Relaxed structures: P63mc InN(0001)B on R-3m Sb2Te3(0001)

4 cells of InN(0001)B on 3 of Sb2Te3(0001), with [2-1-10] along [10-10]; the film is strained by +4.7% and +4.7% in the plane and −4.1% along its normal. The learned potential PET-MAD placed the film on the substrate, for up to three pairs of terminations. DFT then relaxed up to 6 Å on each side of the interface, with the rest of the substrate held and the rest of the film rigid, and the same atoms of each slab alone.

The interface (32 In, 32 N, 18 Sb and 27 Te atoms), relaxed in r2SCAN+rVV10:
109
Lattice="0 7.4168 0 -6.4231 -3.7084 0 0 0 64" pbc="T T F"
Te -4.277 0 6.609
Te -6.418 3.709 6.609
Te -2.136 3.709 6.609
Sb -4.278 -2.469 8.3
Sb -6.419 1.239 8.3
Sb -2.137 1.239 8.3
Te -6.421 -1.234 10.272
Te -2.139 -1.234 10.272
Te -4.28 2.474 10.272
Sb -4.282 0 12.239
Sb 0 0 12.239
Sb -2.141 3.708 12.239
Te -4.282 -2.472 13.941
Te -2.141 1.236 13.941
Te 0 4.944 13.941
Te -2.141 -1.236 16.97
Te -4.282 2.472 16.97
Te 0 2.472 16.97
Sb -4.282 0 18.671
Sb 0 0 18.671
Sb -2.141 3.708 18.671
Te -4.282 -2.472 20.645
Te -2.141 1.236 20.645
Te 0 4.944 20.645
Sb -2.141 -1.236 22.618
Sb -4.282 2.472 22.618
Sb 0 2.472 22.618
Te -4.282 0 24.32
Te 0 0 24.32
Te -2.141 3.708 24.32
Te -4.282 -2.472 27.348
Te -2.141 1.236 27.348
Te 0 4.944 27.348
Sb -2.141 -1.236 29.05
Sb -4.282 2.472 29.05
Sb 0 2.472 29.05
Te -4.394 0.066 31.041
Te -2.131 3.582 31.039
Te -6.312 3.771 31.038
Sb -6.382 1.221 33.032
Sb -2.16 1.282 33.001
Sb -4.327 4.918 32.993
Te -4.268 2.481 34.623
Te -0.001 2.462 34.58
Te -2.03 6.203 35.663
N -5.239 0.622 37.236
N -1.982 2.514 37.215
N -5.258 4.376 37.259
In -3.166 0.806 37.549
In -3.18 4.214 37.547
In -6.154 2.495 37.557
In -6.296 -1.202 37.668
N -3.069 0.627 39.728
N -6.334 2.499 39.736
N -3.074 4.386 39.728
N -6.299 -1.203 39.855
In -5.23 0.643 40.243
In -2.009 2.509 40.244
In -5.235 4.363 40.24
In -2.02 6.213 40.286
N -5.23 0.651 42.447
N -2.018 2.505 42.447
N -5.23 4.359 42.447
N -2.018 6.213 42.447
In -6.301 -1.204 43.008
In -3.089 0.651 43.008
In -6.301 2.505 43.008
In -3.089 4.359 43.008
N -6.301 -1.204 45.19
N -3.089 0.65 45.19
N -6.301 2.504 45.19
N -3.089 4.359 45.19
In -5.229 0.651 45.753
In -2.018 2.505 45.753
In -5.229 4.359 45.753
In -2.018 6.213 45.753
N -5.23 0.651 47.934
N -2.018 2.505 47.934
N -5.23 4.359 47.934
N -2.018 6.213 47.934
In -6.301 -1.204 48.495
In -3.089 0.651 48.495
In -6.301 2.505 48.495
In -3.089 4.359 48.495
N -6.301 -1.204 50.676
N -3.089 0.65 50.676
N -6.301 2.504 50.676
N -3.089 4.359 50.676
In -5.229 0.651 51.239
In -2.018 2.505 51.239
In -5.229 4.359 51.239
In -2.018 6.213 51.239
N -5.221 4.359 53.431
N -2.022 6.206 53.43
N -5.22 0.638 53.485
N -2.033 2.526 53.536
In -6.294 -1.236 53.868
In -3.064 0.627 53.872
In -6.312 2.522 53.851
In -3.115 4.404 53.96
N -6.145 2.295 55.994
N -6.304 -1.262 56.148
N -3.034 0.624 56.152
In -5.153 0.521 56.319
N -3.111 4.397 56.274
In -2.023 2.513 56.371
In -5.244 4.377 56.762
In -2.039 6.234 56.789
N -0.063 6.522 57.438

The strained slab of P63mc InN(0001)B alone (32 In and 32 N atoms), relaxed in r2SCAN+rVV10:
64
Lattice="0 7.4168 0 -6.4231 -3.7084 0 0 0 33.6" pbc="T T F"
N -5.249 -3.025 6.715
N -5.249 0.62 6.719
N -1.983 2.505 6.721
In -6.301 -1.203 7.063
In -3.207 0.853 7.072
In -6.067 2.506 7.072
In -3.207 4.158 7.071
N -3.076 0.63 9.238
N -6.327 2.507 9.238
N -3.077 4.383 9.237
N -6.3 -1.202 9.287
In -5.244 0.629 9.749
In -1.991 2.507 9.748
In -5.244 4.385 9.749
In -2.019 6.215 9.782
N -5.229 0.655 11.946
N -2.017 2.509 11.946
N -5.229 4.363 11.946
N -2.017 6.217 11.946
In -6.299 -1.2 12.508
In -3.088 0.655 12.508
In -6.299 2.509 12.508
In -3.088 4.363 12.508
N -6.299 -1.2 14.689
N -3.088 0.654 14.689
N -6.299 2.508 14.689
N -3.088 4.363 14.689
In -5.228 0.654 15.252
In -2.017 2.509 15.252
In -5.228 4.363 15.252
In -2.017 6.217 15.252
N -5.229 0.655 17.433
N -2.017 2.509 17.433
N -5.229 4.363 17.433
N -2.017 6.217 17.433
In -6.299 -1.2 17.994
In -3.088 0.655 17.994
In -6.299 2.509 17.994
In -3.088 4.363 17.994
N -6.299 -1.2 20.175
N -3.088 0.654 20.175
N -6.299 2.508 20.175
N -3.088 4.363 20.175
In -5.228 0.654 20.738
In -2.017 2.509 20.738
In -5.228 4.363 20.738
In -2.017 6.217 20.738
N -5.22 4.363 22.93
N -2.021 6.21 22.929
N -5.219 0.641 22.984
N -2.031 2.53 23.035
In -6.293 -1.232 23.367
In -3.063 0.631 23.371
In -6.311 2.526 23.35
In -3.114 4.408 23.459
N -6.143 2.299 25.493
N -6.303 -1.258 25.647
N -3.033 0.628 25.651
In -5.152 0.525 25.818
N -3.11 4.401 25.773
In -2.022 2.517 25.87
In -5.243 4.38 26.261
In -2.038 6.238 26.288
N -0.062 6.526 26.938

The interface (32 In, 32 N, 18 Sb and 27 Te atoms), relaxed in r2SCAN+rVV10:
109
Lattice="0 7.4168 0 -6.4231 -3.7084 0 0 0 64" pbc="T T F"
Te -4.277 0 6.51
Te -6.418 3.709 6.51
Te -2.136 3.709 6.51
Sb -4.278 -2.469 8.201
Sb -6.419 1.239 8.201
Sb -2.137 1.239 8.201
Te -6.421 -1.234 10.173
Te -2.139 -1.234 10.173
Te -4.28 2.474 10.173
Sb -4.282 0 12.14
Sb 0 0 12.14
Sb -2.141 3.708 12.14
Te -4.282 -2.472 13.841
Te -2.141 1.236 13.841
Te 0 4.944 13.841
Te -2.141 -1.236 16.87
Te -4.282 2.472 16.87
Te 0 2.472 16.87
Sb -4.282 0 18.572
Sb 0 0 18.572
Sb -2.141 3.708 18.572
Te -4.282 -2.472 20.545
Te -2.141 1.236 20.545
Te 0 4.944 20.545
Sb -2.141 -1.236 22.519
Sb -4.282 2.472 22.519
Sb 0 2.472 22.519
Te -4.282 0 24.22
Te 0 0 24.22
Te -2.141 3.708 24.22
Te -4.282 -2.472 27.249
Te -2.141 1.236 27.249
Te 0 4.944 27.249
Sb -2.141 -1.236 28.95
Sb -4.282 2.472 28.95
Sb 0 2.472 28.95
Te -4.28 0.022 30.921
Te -2.135 3.694 30.939
Te -6.409 3.683 30.965
Sb -4.241 -2.435 32.925
Sb -1.993 1.156 32.887
Sb -0.025 4.926 32.901
Te -4.266 2.493 34.554
Te -6.404 -1.275 34.669
Te -2.129 6.159 34.654
In -5.558 3.682 36.853
N -4.562 -2.074 38.029
N -1.062 -0.053 38.016
N -4.565 1.944 38.08
N -1.261 3.652 38.24
In -3.42 -0.044 38.382
In -0.244 1.901 38.779
In -3.29 3.642 38.772
In -0.242 5.406 38.773
N -3.394 -0.067 40.634
N -0.184 1.79 40.937
N -3.4 3.647 40.936
N -0.189 5.504 40.937
In -4.455 -1.9 41.393
In -1.277 -0.063 41.394
In -4.46 1.775 41.384
In -1.259 3.649 41.431
N -4.468 -1.917 43.58
N -1.257 -0.062 43.58
N -4.468 1.792 43.58
N -1.257 3.646 43.58
In -3.397 -0.062 44.143
In -0.186 1.792 44.143
In -3.397 3.646 44.143
In -0.186 5.5 44.143
N -3.398 -0.062 46.325
N -0.186 1.792 46.325
N -3.398 3.647 46.325
N -0.186 5.501 46.325
In -4.468 -1.916 46.886
In -1.257 -0.062 46.886
In -4.468 1.792 46.886
In -1.257 3.646 46.886
N -4.468 -1.917 49.067
N -1.257 -0.062 49.067
N -4.468 1.792 49.067
N -1.257 3.646 49.067
In -3.397 -0.062 49.63
In -0.186 1.792 49.63
In -3.397 3.646 49.63
In -0.186 5.5 49.63
N -3.398 -0.062 51.811
N -0.186 1.792 51.811
N -3.398 3.647 51.811
N -0.186 5.501 51.811
In -4.468 -1.916 52.372
In -1.257 -0.062 52.372
In -4.468 1.792 52.372
In -1.257 3.646 52.372
N -1.257 -0.061 54.507
N -4.466 -1.92 54.568
N -4.465 1.799 54.569
N -1.262 3.647 54.569
In -3.397 3.648 55.001
In -3.343 -0.061 55.131
In -0.213 1.746 55.132
In -0.213 5.549 55.13
N -3.484 -0.059 57.273
N -0.144 1.866 57.273
N -3.397 3.647 57.277
N -0.145 5.426 57.272
In -4.492 -1.874 57.506
In -4.494 1.755 57.508
In -1.211 3.647 57.511

The strained slab of P63mc InN(0001)B alone (32 In and 32 N atoms), relaxed in r2SCAN+rVV10:
64
Lattice="0 7.4168 0 -6.4231 -3.7084 0 0 0 33.6" pbc="T T F"
In -5.528 3.638 6.452
N -4.545 -2.075 7.606
N -1.072 -0.07 7.606
N -4.545 1.935 7.604
In -3.387 -0.07 7.966
N -1.246 3.638 7.958
In -0.227 1.873 8.368
In -3.285 3.638 8.367
In -0.227 5.404 8.368
N -3.386 -0.069 10.22
N -0.167 1.771 10.527
N -3.402 3.639 10.527
N -0.167 5.507 10.527
In -4.446 -1.906 10.988
In -1.265 -0.069 10.988
In -4.446 1.767 10.988
In -1.245 3.639 10.998
N -4.456 -1.922 13.169
N -1.244 -0.068 13.169
N -4.456 1.786 13.169
N -1.244 3.64 13.169
In -3.384 -0.068 13.732
In -0.173 1.787 13.732
In -3.384 3.641 13.732
In -0.173 5.495 13.732
N -3.385 -0.067 15.913
N -0.173 1.787 15.913
N -3.385 3.641 15.913
N -0.173 5.495 15.913
In -4.456 -1.922 16.474
In -1.244 -0.068 16.474
In -4.456 1.787 16.474
In -1.244 3.641 16.474
N -4.456 -1.922 18.655
N -1.244 -0.068 18.655
N -4.456 1.786 18.655
N -1.244 3.64 18.655
In -3.384 -0.068 19.218
In -0.173 1.787 19.218
In -3.384 3.641 19.218
In -0.173 5.495 19.218
N -3.385 -0.067 21.4
N -0.173 1.787 21.4
N -3.385 3.641 21.4
N -0.173 5.495 21.4
In -4.456 -1.922 21.961
In -1.244 -0.068 21.961
In -4.456 1.787 21.961
In -1.244 3.641 21.961
N -1.244 -0.066 24.096
N -4.452 -1.926 24.157
N -4.452 1.793 24.158
N -1.249 3.642 24.157
In -3.384 3.643 24.589
In -3.33 -0.066 24.72
In -0.2 1.741 24.72
In -0.2 5.544 24.719
N -3.471 -0.065 26.861
N -0.131 1.861 26.862
N -3.384 3.642 26.865
N -0.132 5.421 26.86
In -4.479 -1.88 27.095
In -4.481 1.749 27.096
In -1.198 3.642 27.099
